Relaxed structures from a DFT study of these cases:
- MoOF4 adsorbed on bare TiN(100)
- the reaction MoOF4 → MoOF3* + F* on bare TiN(100)
- the reaction MoOF4 → MoF4* + O* on bare TiN(100)

They can include metastable forms and reference structures, such as a clean host or a free molecule. Learned potentials proposed many of the starting structures, and made any amorphous part.

A slab (F4MoN52OTi52), relaxed in r2SCAN+rVV10 with the first 52 atoms held:
110
Lattice="10.77 0 0 0 10.77 0 0 0 25" pbc="T T F"
N 0 0 6
Ti 2.071 0.414 6
N 4.142 0.828 6
Ti 6.214 1.243 6
N 8.285 1.657 6
Ti 10.356 2.071 6
N 1.657 2.485 6
Ti 3.728 2.9 6
N 5.799 3.314 6
Ti 7.87 3.728 6
N 9.942 4.142 6
Ti 1.243 4.557 6
N 3.314 4.971 6
Ti 5.385 5.385 6
N 7.456 5.799 6
Ti 9.527 6.214 6
N 0.828 6.628 6
Ti 2.9 7.042 6
N 4.971 7.456 6
Ti 7.042 7.87 6
N 9.113 8.285 6
Ti 0.414 8.699 6
N 2.485 9.113 6
Ti 4.557 9.527 6
N 6.628 9.942 6
Ti 8.699 10.356 6
Ti 0 0 8.112
N 2.071 0.414 8.112
Ti 4.142 0.828 8.112
N 6.214 1.243 8.112
Ti 8.285 1.657 8.112
N 10.356 2.071 8.112
Ti 1.657 2.485 8.112
N 3.728 2.9 8.112
Ti 5.799 3.314 8.112
N 7.87 3.728 8.112
Ti 9.942 4.142 8.112
N 1.243 4.557 8.112
Ti 3.314 4.971 8.112
N 5.385 5.385 8.112
Ti 7.456 5.799 8.112
N 9.527 6.214 8.112
Ti 0.828 6.628 8.112
N 2.9 7.042 8.112
Ti 4.971 7.456 8.112
N 7.042 7.87 8.112
Ti 9.113 8.285 8.112
N 0.414 8.699 8.112
Ti 2.485 9.113 8.112
N 4.557 9.527 8.112
Ti 6.628 9.942 8.112
N 8.699 10.356 8.112
N 0 0.003 10.24
Ti 2.069 0.432 10.216
N 4.139 0.832 10.239
Ti 6.206 1.241 10.22
N 8.288 1.657 10.243
Ti 10.38 2.093 10.223
Ti 3.694 2.911 10.225
N 5.798 3.312 10.241
Ti 7.895 3.73 10.225
N 9.939 4.143 10.249
Ti 5.37 5.38 10.217
N 7.46 5.799 10.24
Ti 9.553 6.204 10.225
Ti 2.885 7.018 10.223
N 4.969 7.454 10.237
Ti 7.047 7.873 10.221
N 9.116 8.283 10.238
Ti 0.416 8.688 10.221
N 2.485 9.114 10.244
Ti 4.559 9.524 10.224
N 6.628 9.942 10.235
Ti 8.697 10.359 10.224
N 1.655 2.485 10.271
Ti 1.241 4.544 10.309
N 3.314 4.97 10.259
N 0.83 6.627 10.272
Ti 4.14 0.822 12.231
Ti 8.282 1.645 12.234
Ti 5.819 3.3 12.23
Ti 7.445 5.805 12.231
Ti 4.975 7.474 12.231
Ti 9.097 8.287 12.233
Ti 2.5 9.114 12.233
Ti 6.627 9.946 12.234
Ti 0.003 10.756 12.227
N 2.079 0.391 12.34
N 10.342 2.04 12.327
N 3.747 2.887 12.334
N 1.236 4.569 12.35
N 9.506 6.23 12.336
N 2.919 7.065 12.331
N 6.212 1.239 12.379
N 7.845 3.722 12.367
Ti 9.875 4.128 12.355
Ti 3.409 4.982 12.359
N 5.402 5.392 12.367
Ti 0.819 6.709 12.379
N 7.044 7.876 12.38
N 0.414 8.706 12.383
N 4.56 9.53 12.385
N 8.695 10.356 12.38
Ti 1.643 2.48 12.456
F 3.152 4.914 14.317
O 10.14 4.113 14.396
Mo 1.116 4.288 14.415
F 0.892 6.358 14.365
F 1.655 2.333 14.489
F 1.524 4.297 16.257

A slab (F4MoN52OTi52), relaxed in r2SCAN+rVV10 with the first 52 atoms held:
110
Lattice="10.77 0 0 0 10.77 0 0 0 25" pbc="T T F"
N 0 0 6
Ti 2.071 0.414 6
N 4.142 0.828 6
Ti 6.214 1.243 6
N 8.285 1.657 6
Ti 10.356 2.071 6
N 1.657 2.485 6
Ti 3.728 2.9 6
N 5.799 3.314 6
Ti 7.87 3.728 6
N 9.942 4.142 6
Ti 1.243 4.557 6
N 3.314 4.971 6
Ti 5.385 5.385 6
N 7.456 5.799 6
Ti 9.527 6.214 6
N 0.828 6.628 6
Ti 2.9 7.042 6
N 4.971 7.456 6
Ti 7.042 7.87 6
N 9.113 8.285 6
Ti 0.414 8.699 6
N 2.485 9.113 6
Ti 4.557 9.527 6
N 6.628 9.942 6
Ti 8.699 10.356 6
Ti 0 0 8.112
N 2.071 0.414 8.112
Ti 4.142 0.828 8.112
N 6.214 1.243 8.112
Ti 8.285 1.657 8.112
N 10.356 2.071 8.112
Ti 1.657 2.485 8.112
N 3.728 2.9 8.112
Ti 5.799 3.314 8.112
N 7.87 3.728 8.112
Ti 9.942 4.142 8.112
N 1.243 4.557 8.112
Ti 3.314 4.971 8.112
N 5.385 5.385 8.112
Ti 7.456 5.799 8.112
N 9.527 6.214 8.112
Ti 0.828 6.628 8.112
N 2.9 7.042 8.112
Ti 4.971 7.456 8.112
N 7.042 7.87 8.112
Ti 9.113 8.285 8.112
N 0.414 8.699 8.112
Ti 2.485 9.113 8.112
N 4.557 9.527 8.112
Ti 6.628 9.942 8.112
N 8.699 10.356 8.112
Ti 2.075 0.415 10.222
N 4.145 0.826 10.239
Ti 6.217 1.225 10.225
N 8.284 1.656 10.24
Ti 10.356 2.067 10.222
N 1.657 2.485 10.236
Ti 3.728 2.903 10.222
N 5.799 3.315 10.24
Ti 7.867 3.745 10.225
N 9.939 4.145 10.239
Ti 1.239 4.556 10.222
N 3.317 4.973 10.239
Ti 5.397 5.407 10.226
Ti 9.505 6.226 10.226
N 0.827 6.628 10.24
Ti 2.917 7.046 10.225
Ti 0.397 8.695 10.225
N 2.486 9.113 10.24
Ti 4.579 9.515 10.226
Ti 8.687 10.334 10.226
N 10.767 10.767 10.239
N 7.454 5.804 10.261
N 4.975 7.458 10.261
Ti 7.042 7.87 10.272
N 9.109 8.282 10.261
N 6.63 9.937 10.261
Ti 0.001 0.008 12.232
Ti 4.135 0.83 12.232
Ti 8.289 1.667 12.231
Ti 1.657 2.485 12.233
Ti 5.794 3.304 12.231
Ti 9.949 4.141 12.232
Ti 3.313 4.963 12.232
Ti 0.839 6.623 12.231
Ti 2.475 9.118 12.231
N 5.369 5.362 12.332
Ti 7.46 5.753 12.349
N 9.55 6.198 12.331
Ti 4.925 7.452 12.349
Ti 9.159 8.289 12.349
N 4.534 9.543 12.332
Ti 6.623 9.987 12.349
N 8.715 10.379 12.332
N 2.071 0.418 12.382
N 6.21 1.254 12.373
N 10.36 2.071 12.382
N 3.724 2.9 12.382
N 7.874 3.716 12.374
N 1.243 4.553 12.382
N 2.888 7.038 12.373
N 7.042 7.87 12.388
N 0.426 8.703 12.374
F 7.427 5.938 14.376
F 5.11 7.486 14.376
F 8.974 8.256 14.376
F 6.657 9.802 14.375
Mo 7.042 7.87 14.905
O 7.042 7.871 16.555

A slab (F4MoN52OTi52), relaxed in r2SCAN+rVV10 with the first 52 atoms held:
110
Lattice="10.77 0 0 0 10.77 0 0 0 25" pbc="T T F"
N 0 0 6
Ti 2.071 0.414 6
N 4.142 0.828 6
Ti 6.214 1.243 6
N 8.285 1.657 6
Ti 10.356 2.071 6
N 1.657 2.485 6
Ti 3.728 2.9 6
N 5.799 3.314 6
Ti 7.87 3.728 6
N 9.942 4.142 6
Ti 1.243 4.557 6
N 3.314 4.971 6
Ti 5.385 5.385 6
N 7.456 5.799 6
Ti 9.527 6.214 6
N 0.828 6.628 6
Ti 2.9 7.042 6
N 4.971 7.456 6
Ti 7.042 7.87 6
N 9.113 8.285 6
Ti 0.414 8.699 6
N 2.485 9.113 6
Ti 4.557 9.527 6
N 6.628 9.942 6
Ti 8.699 10.356 6
Ti 0 0 8.112
N 2.071 0.414 8.112
Ti 4.142 0.828 8.112
N 6.214 1.243 8.112
Ti 8.285 1.657 8.112
N 10.356 2.071 8.112
Ti 1.657 2.485 8.112
N 3.728 2.9 8.112
Ti 5.799 3.314 8.112
N 7.87 3.728 8.112
Ti 9.942 4.142 8.112
N 1.243 4.557 8.112
Ti 3.314 4.971 8.112
N 5.385 5.385 8.112
Ti 7.456 5.799 8.112
N 9.527 6.214 8.112
Ti 0.828 6.628 8.112
N 2.9 7.042 8.112
Ti 4.971 7.456 8.112
N 7.042 7.87 8.112
Ti 9.113 8.285 8.112
N 0.414 8.699 8.112
Ti 2.485 9.113 8.112
N 4.557 9.527 8.112
Ti 6.628 9.942 8.112
N 8.699 10.356 8.112
N 0 0.001 10.24
Ti 2.068 0.431 10.225
N 4.14 0.831 10.239
Ti 6.21 1.243 10.222
N 8.288 1.659 10.239
Ti 10.368 2.094 10.227
Ti 3.706 2.912 10.226
N 5.798 3.314 10.24
Ti 7.887 3.732 10.224
Ti 5.368 5.381 10.225
N 7.457 5.799 10.24
Ti 9.549 6.201 10.226
Ti 2.888 7.02 10.226
N 4.968 7.454 10.239
Ti 7.046 7.871 10.222
N 9.115 8.282 10.239
Ti 0.418 8.682 10.225
N 2.485 9.112 10.24
Ti 4.557 9.523 10.222
N 6.627 9.942 10.236
Ti 8.698 10.359 10.222
N 1.655 2.49 10.261
N 9.946 4.145 10.261
Ti 1.243 4.556 10.271
N 3.309 4.969 10.261
N 0.831 6.623 10.261
Ti 4.15 0.827 12.232
Ti 8.283 1.65 12.232
Ti 5.808 3.309 12.231
Ti 7.446 5.804 12.231
Ti 4.972 7.464 12.232
Ti 9.105 8.285 12.232
Ti 2.49 9.123 12.231
Ti 6.628 9.942 12.233
Ti 10.765 10.76 12.231
N 10.34 2.048 12.332
Ti 1.662 2.439 12.349
N 3.751 2.884 12.332
Ti 9.896 4.138 12.349
Ti 3.359 4.976 12.349
N 9.504 6.229 12.332
Ti 0.823 6.674 12.349
N 2.915 7.065 12.332
N 2.075 0.403 12.373
N 6.213 1.239 12.382
N 7.859 3.724 12.373
N 1.243 4.557 12.388
N 5.396 5.389 12.373
N 7.042 7.874 12.382
N 0.41 8.711 12.374
N 4.56 9.527 12.382
N 8.695 10.356 12.382
F 1.628 2.625 14.376
F 10.081 4.172 14.376
F 3.174 4.942 14.376
F 0.858 6.488 14.376
Mo 1.242 4.557 14.907
O 1.242 4.559 16.556
